Relaxed structures: AlP/GaP on GaAs0.5625P0.4375(001)

Each layer is strained to the substrate's lattice, and an alloy is one quasirandom cell.

Bulk AlP, strained in its (001) plane (AlP), relaxed in r2SCAN+rVV10:
{"group": "I-4m2", "cell": {"a": 3.929, "c": 5.367}, "sites": [["Al", "2a", 0, 0, 0], ["P", "2d", 0, 0.5, 0.75]]}

A superlattice of the two layers (6 Al, 6 Ga and 12 P atoms), relaxed in r2SCAN:
24
Lattice="3.9294 0 0 0 3.9294 0 0 0 32.0689" pbc="T T T"
Al 0 0 0.682
P 1.965 0 2.02
Al 1.965 1.965 3.36
P 0 1.965 4.701
Al 0 0 6.041
P 1.965 0 7.382
Al 1.965 1.965 8.722
P 0 1.965 10.063
Al 0 0 11.403
P 1.965 0 12.743
Al 1.965 1.965 14.082
P 0 1.965 15.415
Ga 0 0 16.756
P 1.965 0 18.089
Ga 1.965 1.965 19.421
P 0 1.965 20.753
Ga 0 0 22.086
P 1.965 0 23.417
Ga 1.965 1.965 24.749
P 0 1.965 26.081
Ga 0 0 27.413
P 1.965 0 28.744
Ga 1.965 1.965 30.078
P 0 1.965 31.418
